Relaxed point defects in CsO4H7 (P21/c)

Each is one defect in a periodic cell, named by the atoms that it adds and removes. Nearby atoms may have rearranged, and its site needn't be the most stable one. Unless it was free, the lattice is the bulk crystal's, which may come from another functional.

Ba in place of one Cs atom (BaCs7H56O32, charge +1), loosely relaxed in r2SCAN+rVV10:
96
Lattice="8.5969 -5.923 0.0115 -8.5969 -5.923 -0.0115 -1.1563 -5.923 -9.585" pbc="T T T"
H -6.879 -11.958 -9.486
H 1.686 -11.938 -9.466
H -2.372 -14.279 -9.361
H -2.239 -7.99 -9.358
H 0.973 -13.94 -9.069
O 4.668 -11.062 -9.063
H 1.065 -7.992 -9.103
O -4.003 -11.059 -8.985
H 3.736 -10.869 -8.753
H -4.938 -10.929 -8.691
O -1.747 -7.436 -8.672
H -0.864 -7.911 -8.586
O 0.541 -14.619 -8.5
H -1.036 -14.137 -8.483
O 0.63 -8.646 -8.512
O -2.035 -14.077 -8.444
H -7.12 -9.941 -8.351
H 1.566 -9.87 -8.407
O 2.142 -10.712 -8.337
O -6.598 -10.805 -8.244
Ba 6.919 -10.906 -7.533
H 2.072 -11.042 -7.369
H -6.664 -11.096 -7.262
Cs -1.406 -10.968 -7.263
Cs -4.679 -8.092 -7.145
H 0.552 -8.063 -7.074
H 0.579 -13.974 -7.037
Cs 3.839 -7.924 -7.019
O 0.519 -13.61 -6.095
O 0.416 -7.718 -6.123
H 1.114 -12.782 -6.034
H 3.693 -11.115 -6.009
O 4.672 -10.898 -5.984
H 0.984 -6.872 -5.994
O 2.089 -11.578 -5.924
H -5.099 -11.023 -5.77
O 1.897 -5.677 -5.805
H -1.116 -13.93 -5.663
O -4.157 -10.709 -5.726
H -1.169 -7.916 -5.69
O -2.032 -14.235 -5.444
H 1.664 -10.898 -5.359
O -2.109 -8.081 -5.412
H 1.489 -4.98 -5.243
H -3.602 -5.314 -5.103
H -3.743 -11.215 -4.974
H -7.752 -8.895 -4.903
H 0.855 -8.925 -4.919
H -2.051 -8.813 -4.745
H -5.906 -6.598 -4.665
H 6.667 -8.877 -4.618
H 2.597 -6.62 -4.575
H -2.654 -12.835 -4.314
H -2.615 -6.758 -4.304
O 0.94 -9.642 -4.242
O 0.906 -3.68 -4.202
H -0.001 -9.856 -4
O 3.023 -7.161 -3.857
O -5.519 -7.112 -3.905
H -0.017 -3.83 -3.871
O -3.051 -12.137 -3.755
H 3.951 -6.806 -3.783
H -4.601 -6.746 -3.817
O -3.025 -6.037 -3.775
H -2.158 -10.886 -3.65
O -1.617 -10.021 -3.593
H -2.144 -4.841 -3.492
O -1.608 -3.977 -3.338
H -1.712 -9.656 -2.651
Cs -5.132 -9.797 -2.48
Cs 0.284 -12.802 -2.385
Cs 3.468 -9.826 -2.424
Cs 0.241 -6.803 -2.397
H -1.723 -3.652 -2.388
H 5.448 -6.689 -2.278
H -3.109 -6.592 -2.316
O -3.2 -6.929 -1.36
H -2.664 -7.795 -1.296
O 5.322 -6.966 -1.301
O -1.783 -9.055 -1.192
H 5.89 -7.809 -1.14
H -0.312 -9.82 -0.924
H 3.692 -6.895 -0.859
H -4.823 -6.848 -0.913
O 0.664 -4.209 -0.86
H -0.237 -3.795 -0.923
O -1.782 -3.048 -0.901
H -2.268 -9.73 -0.674
O 0.485 -10.339 -0.608
O -5.763 -6.709 -0.626
O 2.763 -6.754 -0.538
H -2.214 -3.748 -0.364
H 5.706 -5.842 -0.189
H 1.012 -9.66 -0.084
H -2.896 -5.803 -0.136
H 1.109 -3.682 -0.141

Ba in place of one Cs atom (BaCs7H56O32, charge -1), loosely relaxed in r2SCAN+rVV10:
96
Lattice="8.5969 -5.923 0.0115 -8.5969 -5.923 -0.0115 -1.1563 -5.923 -9.585" pbc="T T T"
H -6.872 -12.061 -9.569
H 1.648 -11.959 -9.441
H -2.152 -7.89 -9.358
H -2.234 -14.308 -9.342
H 1.139 -8.078 -9.246
H 1.042 -13.97 -9.015
O 4.7 -11.237 -8.986
O -4.016 -11.019 -8.986
O -1.528 -7.284 -8.85
H 3.795 -10.952 -8.682
H -4.949 -10.948 -8.671
O 0.663 -8.741 -8.696
H -0.706 -7.84 -8.695
H -0.891 -14.118 -8.5
O -1.88 -13.964 -8.468
H 1.602 -9.911 -8.478
O 0.655 -14.669 -8.433
O 2.172 -10.759 -8.364
H -7.083 -10.058 -8.339
O -6.654 -10.964 -8.22
Ba 7.057 -10.869 -7.527
H 2.09 -11.068 -7.39
Cs -1.312 -11.043 -7.353
Cs -4.609 -13.668 -7.184
H -6.773 -11.206 -7.219
Cs -4.676 -8.122 -7.165
H 0.886 -8.37 -7.104
H 0.634 -14.051 -6.993
O 1.209 -8.212 -6.173
O 0.558 -13.667 -6.056
H 1.153 -12.82 -6.023
O 2.078 -11.647 -5.974
H 3.716 -10.91 -6.029
O 4.614 -10.491 -6.028
H 1.166 -7.234 -5.985
O -2.063 -8.611 -5.788
O 1.702 -5.678 -5.779
H -5.328 -11.037 -5.719
O -4.377 -10.725 -5.734
H -1.065 -13.794 -5.644
H 5.23 -11.203 -5.598
H -2.004 -7.604 -5.643
O -2.011 -13.965 -5.4
H 1.627 -11.005 -5.382
H 1.243 -5.02 -5.219
H -3.93 -11.178 -4.973
H 0.915 -9.181 -4.954
H -2.034 -9.02 -4.894
H -7.763 -8.891 -4.81
H -5.853 -6.592 -4.723
H 6.618 -8.657 -4.611
H 2.432 -6.515 -4.511
H -2.753 -12.728 -4.302
O 0.868 -9.864 -4.216
H -2.665 -6.193 -4.118
H -0.091 -9.953 -3.976
O 0.871 -3.61 -4.046
O -5.515 -7.093 -3.932
H -0.066 -3.738 -3.753
O -3.207 -12.086 -3.718
O 2.844 -6.95 -3.715
H -4.65 -6.661 -3.722
H 3.801 -6.674 -3.726
H -2.257 -10.882 -3.545
O -1.658 -10.067 -3.455
O -3.158 -5.841 -3.27
H -2.236 -4.503 -3.287
O -1.713 -3.646 -3.211
H -1.701 -9.738 -2.493
Cs 3.39 -9.69 -2.527
Cs 0.341 -12.704 -2.422
Cs -5.13 -9.719 -2.421
Cs 0.072 -6.875 -2.435
H -3.058 -6.423 -2.39
H 5.348 -6.709 -2.282
H -1.783 -3.375 -2.235
O 5.214 -6.997 -1.306
H 5.819 -7.808 -1.089
O -3.14 -7.003 -1.08
H -0.133 -9.806 -0.986
O -1.645 -9.24 -1.03
H -2.643 -7.853 -1.03
O 0.795 -10.177 -0.865
H -4.663 -6.93 -0.881
H 3.597 -6.922 -0.863
O 0.55 -4.294 -0.867
H -0.324 -3.832 -0.894
O -5.665 -6.793 -0.719
O -1.827 -2.953 -0.719
H -2.114 -9.926 -0.516
O 2.684 -6.778 -0.504
H -2.264 -3.705 -0.251
H 1.213 -9.619 -0.157
H 5.686 -5.946 -0.16
H 1.075 -3.746 -0.21
H -2.88 -5.868 -0.08

Ba in place of one Cs atom (BaCs7H56O32, atomic moments summing to 0.3 μB), loosely relaxed in r2SCAN+rVV10:
96
Lattice="8.5969 -5.923 0.0115 -8.5969 -5.923 -0.0115 -1.1563 -5.923 -9.585" pbc="T T T"
H -6.896 -12.005 -9.46
H -2.302 -14.205 -9.373
H 1.656 -11.941 -9.449
H -2.244 -7.922 -9.342
H 1.04 -8.037 -9.165
H 1.022 -13.965 -9.074
O 4.621 -11.007 -9.064
O -4.083 -11.035 -8.936
H 3.691 -10.835 -8.741
O -1.704 -7.323 -8.735
H -5.02 -10.963 -8.621
O 0.571 -8.706 -8.624
H -0.854 -7.843 -8.599
O 0.601 -14.655 -8.508
H -0.952 -14.091 -8.529
O -1.943 -13.949 -8.475
H 1.521 -9.883 -8.431
O 2.101 -10.724 -8.328
H -7.125 -10.036 -8.294
O -6.667 -10.926 -8.162
Ba 6.909 -10.834 -7.563
H 2.044 -11.045 -7.359
Cs -1.352 -11.003 -7.328
H -6.739 -11.195 -7.154
Cs -4.69 -8.117 -7.161
H 0.619 -14.032 -7.048
H 0.799 -8.351 -7.042
Cs 3.975 -7.83 -7.05
O 0.55 -13.671 -6.105
O 1.089 -8.205 -6.097
H 1.147 -12.837 -6.044
H 3.659 -11.065 -6.023
O 4.619 -10.776 -6.007
O 2.091 -11.643 -5.934
H 1.162 -7.221 -5.949
H -1.078 -13.856 -5.669
H -5.194 -11.04 -5.702
O -4.243 -10.721 -5.714
O -2.119 -8.564 -5.747
H -1.543 -7.755 -5.699
O 1.876 -5.712 -5.733
O -2.012 -14.074 -5.42
H 1.664 -11.009 -5.317
H 1.369 -5.065 -5.203
H 4.954 -11.091 -5.119
H -3.799 -11.18 -4.958
H -1.998 -9.01 -4.873
H -7.761 -8.92 -4.861
H 1.016 -9.186 -4.837
H -5.844 -6.643 -4.677
H 6.65 -8.72 -4.593
H 2.584 -6.646 -4.526
H -2.659 -12.755 -4.285
H -2.394 -6.336 -4.303
O 0.988 -9.854 -4.09
O 0.877 -3.633 -4.093
H 0.024 -9.966 -3.883
O -5.43 -7.14 -3.924
O 3.024 -7.157 -3.792
H -4.52 -6.743 -3.849
H -0.059 -3.766 -3.799
O -3.082 -12.094 -3.699
H 3.946 -6.787 -3.734
O -3.053 -5.876 -3.725
H -2.173 -10.874 -3.564
O -1.592 -10.035 -3.501
H -2.222 -4.614 -3.431
O -1.703 -3.746 -3.268
H -1.712 -9.632 -2.583
Cs -5.147 -9.794 -2.472
Cs 0.23 -6.823 -2.473
Cs 0.305 -12.77 -2.392
Cs 3.466 -9.815 -2.36
H 5.425 -6.668 -2.256
H -3.086 -6.512 -2.309
H -1.803 -3.486 -2.295
O -3.181 -6.861 -1.354
H -2.652 -7.731 -1.277
O 5.283 -6.936 -1.273
O -1.787 -8.989 -1.137
H 5.843 -7.776 -1.076
H -0.279 -9.771 -0.952
H 3.665 -6.877 -0.857
H -4.804 -6.821 -0.921
O 0.579 -4.239 -0.903
H -0.318 -3.819 -0.932
O -1.849 -3.009 -0.783
O 0.541 -10.274 -0.687
H -2.268 -9.665 -0.615
O -5.751 -6.71 -0.644
O 2.735 -6.746 -0.533
H -2.284 -3.717 -0.261
H 5.671 -5.794 -0.182
H 1.053 -3.698 -0.202
H 1.063 -9.643 -0.11
H -2.945 -5.759 -0.108

Ba in place of one Cs atom (BaCs7H56O32, charge +1), loosely relaxed in HSE06:
96
Lattice="8.5969 -5.923 0.0115 -8.5969 -5.923 -0.0115 -1.1563 -5.923 -9.585" pbc="T T T"
H -6.869 -11.954 -9.453
H -2.378 -14.235 -9.418
H 1.716 -11.949 -9.443
H -2.238 -7.947 -9.3
O 4.65 -11.023 -9.13
H 1.057 -8.004 -9.071
H 0.949 -13.968 -9.036
O -4.024 -11.059 -8.987
H 3.729 -10.841 -8.802
H -4.95 -10.925 -8.683
O -1.747 -7.412 -8.614
O 0.493 -14.634 -8.481
H -1.067 -14.111 -8.519
O -2.061 -14.013 -8.503
O 0.623 -8.652 -8.485
H -0.873 -7.883 -8.523
H 1.568 -9.864 -8.389
O 2.157 -10.692 -8.332
H -7.144 -9.951 -8.31
O -6.606 -10.796 -8.206
Ba 6.873 -10.824 -7.567
H 2.094 -11.042 -7.382
Cs -1.434 -11 -7.316
H -6.665 -11.088 -7.233
Cs -4.646 -8.117 -7.087
H 0.55 -13.961 -7.023
H 0.528 -8.027 -7.05
Cs 3.847 -7.946 -6.987
O 0.485 -13.581 -6.094
O 0.382 -7.664 -6.117
H 1.098 -12.772 -6.034
H 3.691 -11.149 -6.013
O 4.664 -10.924 -6.002
H 0.965 -6.84 -5.983
O 2.102 -11.601 -5.928
H -5.084 -11.033 -5.753
O 1.914 -5.672 -5.766
H -1.11 -14.076 -5.731
O -4.145 -10.722 -5.719
H -1.202 -7.886 -5.66
O 6.632 -8.604 -5.56
H 1.676 -10.91 -5.386
O -2.122 -8.072 -5.352
H 1.498 -4.973 -5.224
H -3.605 -5.308 -5.115
H -3.71 -11.258 -5.007
H 0.83 -8.898 -4.951
H -7.776 -8.867 -4.895
H 6.703 -9.039 -4.678
H -2.038 -8.828 -4.727
H -5.906 -6.593 -4.648
H 2.602 -6.614 -4.553
H -2.622 -12.944 -4.366
O 0.935 -9.627 -4.297
H -2.626 -6.721 -4.266
O 0.904 -3.643 -4.195
H 0.011 -9.866 -4.043
O -5.522 -7.075 -3.872
O -3.003 -12.227 -3.839
O 3.035 -7.155 -3.843
H 3.972 -6.837 -3.803
H -4.608 -6.711 -3.791
O -3.039 -5.991 -3.76
H -0.004 -3.802 -3.843
H -2.109 -10.947 -3.687
O -1.593 -10.083 -3.617
H -2.138 -4.807 -3.435
O -1.589 -3.962 -3.28
H -1.699 -9.702 -2.689
Cs -5.147 -9.774 -2.521
Cs 3.405 -9.825 -2.458
Cs 0.28 -6.776 -2.357
Cs 0.322 -12.798 -2.332
H 5.46 -6.733 -2.317
H -3.122 -6.563 -2.306
H -1.715 -3.621 -2.34
O -3.207 -6.922 -1.365
O -1.767 -9.036 -1.254
H -2.662 -7.775 -1.324
O 5.321 -6.968 -1.345
H 5.892 -7.793 -1.148
H -0.313 -9.799 -0.963
H 3.692 -6.906 -0.853
H -4.826 -6.838 -0.889
H -0.234 -3.781 -0.895
O -1.769 -3.014 -0.855
O 0.662 -4.196 -0.836
H -2.255 -9.697 -0.731
O 0.478 -10.313 -0.639
O -5.756 -6.7 -0.589
O 2.783 -6.774 -0.494
H -2.215 -3.713 -0.342
H 5.698 -5.809 -0.239
H 1.003 -9.665 -0.094
H -2.919 -5.798 -0.134
H 1.112 -3.681 -0.118

Ba in place of one Cs atom (BaCs7H56O32, atomic moments summing to 0.2 μB), relaxed in HSE06:
96
Lattice="8.5969 -5.923 0.0115 -8.5969 -5.923 -0.0115 -1.1563 -5.923 -9.585" pbc="T T T"
H -2.302 -14.198 -9.368
H -6.887 -12.013 -9.449
H 1.669 -11.941 -9.439
H -2.242 -7.912 -9.328
H 1.037 -8.057 -9.152
H 1.02 -13.981 -9.067
O 4.603 -11.002 -9.087
O -4.092 -11.042 -8.952
H 3.68 -10.832 -8.757
O -1.699 -7.325 -8.722
H -5.022 -10.972 -8.629
O 0.559 -8.721 -8.622
H -0.855 -7.843 -8.588
O 0.594 -14.665 -8.51
H -0.958 -14.097 -8.522
O -1.942 -13.944 -8.474
H 1.516 -9.895 -8.421
O 2.1 -10.724 -8.316
H -7.129 -10.05 -8.285
O -6.668 -10.931 -8.154
Ba 6.891 -10.828 -7.565
H 2.047 -11.05 -7.358
Cs -1.393 -10.999 -7.349
H -6.731 -11.206 -7.157
Cs -4.657 -8.134 -7.107
H 0.613 -14.038 -7.048
H 0.808 -8.357 -7.045
Cs 3.965 -7.852 -6.991
O 0.55 -13.672 -6.113
O 1.108 -8.203 -6.108
H 1.146 -12.845 -6.048
H 3.668 -11.07 -6.027
O 4.621 -10.776 -6.013
H 1.178 -7.225 -5.96
O 2.099 -11.657 -5.93
H -1.074 -13.876 -5.667
H -5.187 -11.048 -5.71
O -4.241 -10.727 -5.72
O -2.101 -8.563 -5.732
H -1.537 -7.758 -5.699
O 1.894 -5.718 -5.731
O -1.999 -14.104 -5.418
H 1.667 -11.024 -5.325
H 1.369 -5.084 -5.213
H 4.958 -11.088 -5.128
H -3.795 -11.182 -4.966
H 1 -9.186 -4.851
H -1.989 -9.008 -4.864
H -7.772 -8.918 -4.868
H -5.841 -6.649 -4.674
H 6.662 -8.736 -4.589
H 2.588 -6.647 -4.522
H -2.654 -12.753 -4.286
H -2.401 -6.31 -4.291
O 0.972 -9.847 -4.107
O 0.868 -3.625 -4.103
H 0.015 -9.957 -3.889
O -5.424 -7.137 -3.921
O 3.03 -7.152 -3.788
H -4.522 -6.736 -3.845
H -0.061 -3.762 -3.805
O -3.08 -12.091 -3.713
H 3.949 -6.787 -3.733
O -3.064 -5.861 -3.725
H -2.17 -10.869 -3.563
O -1.598 -10.033 -3.494
H -2.226 -4.603 -3.42
O -1.702 -3.747 -3.257
H -1.712 -9.627 -2.583
Cs -5.173 -9.779 -2.51
Cs 0.244 -6.799 -2.469
Cs 0.34 -12.758 -2.364
Cs 3.437 -9.804 -2.394
H 5.424 -6.667 -2.261
H -3.094 -6.507 -2.31
H -1.799 -3.477 -2.293
O -3.186 -6.862 -1.366
H -2.652 -7.721 -1.286
O 5.284 -6.936 -1.288
O -1.777 -8.973 -1.139
H 5.845 -7.766 -1.086
H -0.278 -9.765 -0.953
H 3.667 -6.871 -0.854
H -4.806 -6.822 -0.917
O 0.574 -4.234 -0.902
H -0.316 -3.811 -0.931
O -1.844 -2.992 -0.776
O 0.537 -10.265 -0.69
H -2.264 -9.644 -0.626
O -5.744 -6.712 -0.629
O 2.746 -6.743 -0.519
H -2.284 -3.699 -0.267
H 5.656 -5.787 -0.198
H 1.048 -3.706 -0.198
H 1.06 -9.65 -0.106
H -2.956 -5.762 -0.118

Ba in place of one Cs atom (BaCs7H56O32, charge -1), relaxed in HSE06:
96
Lattice="8.5969 -5.923 0.0115 -8.5969 -5.923 -0.0115 -1.1563 -5.923 -9.585" pbc="T T T"
H -6.866 -12.071 -9.555
H 1.669 -11.957 -9.427
H -2.235 -14.305 -9.341
H -2.141 -7.874 -9.349
H 1.132 -8.099 -9.239
H 1.033 -13.978 -9.008
O 4.688 -11.224 -8.999
O -4.029 -11.023 -8.998
O -1.517 -7.274 -8.842
H -4.953 -10.947 -8.677
H 3.786 -10.95 -8.693
O 0.654 -8.759 -8.697
H -0.706 -7.839 -8.69
H -0.906 -14.126 -8.489
O -1.887 -13.961 -8.47
H 1.6 -9.92 -8.469
O 0.64 -14.67 -8.434
O 2.173 -10.756 -8.35
H -7.097 -10.063 -8.327
O -6.667 -10.962 -8.215
Ba 7.029 -10.883 -7.552
H 2.097 -11.07 -7.386
Cs -1.358 -11.022 -7.383
Cs -4.581 -13.67 -7.16
H -6.775 -11.21 -7.222
H 0.888 -8.375 -7.112
Cs -4.634 -8.132 -7.112
H 0.635 -14.054 -6.994
O 1.217 -8.217 -6.189
O 0.562 -13.665 -6.065
H 1.159 -12.831 -6.03
O 2.093 -11.653 -5.966
H 3.699 -10.905 -6.022
O 4.586 -10.471 -6.023
H 1.18 -7.242 -6.007
O -2.024 -8.656 -5.785
O 1.729 -5.693 -5.777
H -5.322 -11.035 -5.728
O -4.376 -10.723 -5.736
H -1.062 -13.804 -5.641
H 5.203 -11.148 -5.583
H -1.941 -7.663 -5.643
O -2.001 -13.977 -5.398
H 1.631 -11.016 -5.387
H 1.237 -5.052 -5.236
H -3.925 -11.178 -4.985
H 0.901 -9.186 -4.969
H -2.007 -9.035 -4.883
H -7.772 -8.888 -4.817
H -5.855 -6.601 -4.722
H 6.629 -8.66 -4.609
H 2.436 -6.532 -4.515
H -2.752 -12.726 -4.306
O 0.853 -9.865 -4.237
H -2.668 -6.191 -4.067
O 0.862 -3.599 -4.053
H -0.098 -9.953 -3.989
O -5.515 -7.103 -3.936
H -0.069 -3.728 -3.761
O -3.213 -12.086 -3.734
O 2.852 -6.962 -3.723
H -4.658 -6.669 -3.718
H 3.803 -6.682 -3.731
H -2.258 -10.885 -3.541
O -1.66 -10.076 -3.444
O -3.178 -5.843 -3.258
H -2.232 -4.484 -3.275
O -1.723 -3.632 -3.194
Cs 3.366 -9.69 -2.562
Cs -5.156 -9.713 -2.469
H -1.701 -9.742 -2.491
Cs 0.383 -12.694 -2.389
Cs 0.089 -6.851 -2.428
H -3.077 -6.417 -2.379
H 5.346 -6.706 -2.288
H -1.789 -3.359 -2.225
O 5.215 -6.99 -1.32
H 5.818 -7.789 -1.096
O -3.15 -7.008 -1.077
H -0.122 -9.795 -0.993
O -1.63 -9.23 -1.033
H -2.646 -7.846 -1.033
O 0.803 -10.163 -0.877
H -4.665 -6.936 -0.867
H 3.6 -6.914 -0.858
O 0.544 -4.284 -0.873
H -0.323 -3.818 -0.896
O -5.661 -6.803 -0.7
O -1.823 -2.933 -0.711
H -2.105 -9.908 -0.524
O 2.697 -6.77 -0.489
H -2.262 -3.68 -0.252
H 1.214 -9.624 -0.157
H 5.675 -5.932 -0.167
H 1.07 -3.746 -0.214
H -2.898 -5.869 -0.087

One O vacancy (Cs8H56O31), relaxed in r2SCAN+rVV10:
95
Lattice="8.5969 -5.9231 0.0115 -8.5969 -5.9231 -0.0115 -1.1563 17.7692 -9.585" pbc="T T T"
H 1.684 11.77 -9.534
H -6.771 11.768 -9.437
H -2.304 15.462 -9.374
H 1.115 9.737 -9.097
H -7.556 9.766 -9.073
O 4.65 12.613 -9.004
O -3.744 12.394 -8.884
H -1.973 10.344 -8.81
H 3.718 12.778 -8.729
H -1.297 10.079 -8.62
O 6.706 10.055 -8.62
H -4.651 12.661 -8.599
H -0.964 15.631 -8.575
O 0.807 9.021 -8.514
O -7.98 9.092 -8.507
H 1.718 7.868 -8.395
H 1.524 13.77 -8.377
O 2.28 7.006 -8.258
O 2.075 12.92 -8.291
H -6.614 6.674 -7.343
H 2.086 6.701 -7.319
Cs -1.352 6.848 -7.337
H 0.6 9.624 -7.15
Cs -4.813 9.752 -7.1
Cs 3.941 9.84 -7.099
H 0.543 3.753 -7.039
Cs 7.261 6.984 -7.041
O 0.434 9.981 -6.196
O 0.445 4.067 -6.079
H -7.602 4.891 -6.081
H 0.982 4.933 -5.981
O -6.66 6.119 -5.889
O 1.883 6.147 -5.826
H -5.074 6.75 -5.826
H 3.477 6.796 -5.767
O -4.152 7.11 -5.766
H -1.169 9.8 -5.825
O -4.2 1.229 -5.693
O 6.478 3.676 -5.614
H -1.184 3.936 -5.614
H 1.537 0.874 -5.299
O -2.111 3.755 -5.328
H 1.465 6.841 -5.282
H -3.789 0.668 -4.984
H -3.762 6.645 -4.981
H -7.803 2.933 -4.937
H 0.862 2.882 -4.865
H 6.512 3.047 -4.855
H -2.031 3.026 -4.662
H 2.59 -0.704 -4.58
H 2.565 5.206 -4.608
H -2.705 -0.972 -4.388
O 0.931 2.177 -4.18
O -7.735 2.271 -4.207
H -2.706 5.084 -4.237
H -0.073 -3.821 -3.926
H -0.006 1.971 -3.935
O 2.983 4.642 -3.905
O 2.986 -1.176 -3.804
H -4.69 -0.929 -3.838
O -3.105 -0.312 -3.795
H 3.905 -0.805 -3.733
O 5.478 -0.152 -3.669
H -2.171 0.927 -3.662
H 6.364 1.101 -3.581
O -1.622 1.773 -3.574
O -1.719 -3.944 -3.517
H -1.737 2.114 -2.595
Cs 3.478 -3.898 -2.502
H -1.787 -3.672 -2.546
Cs 0.209 -6.896 -2.363
Cs -5.147 -3.9 -2.401
H -3.14 -0.839 -2.316
Cs 0.242 -0.898 -2.234
H 5.471 -0.764 -2.201
O -3.185 -7.055 -1.274
O -3.24 -1.109 -1.344
O 6.795 -3.219 -1.239
H -2.726 -1.974 -1.209
H 5.975 -2.012 -1.238
H -0.232 -9.657 -0.97
H -0.228 -3.857 -0.99
O -1.821 -3.219 -1.026
H -4.818 -6.895 -0.85
H 3.71 -6.85 -0.926
O 0.688 -4.227 -0.913
O -7.92 -4.126 -0.869
O 2.775 -6.664 -0.673
O -5.738 -6.69 -0.552
H 6.41 -3.841 -0.597
H -2.174 -3.939 -0.472
H 1.095 -3.712 -0.173
H 1.111 -9.537 -0.119
H -2.749 -5.986 -0.065
H 5.738 -5.839 -0.126
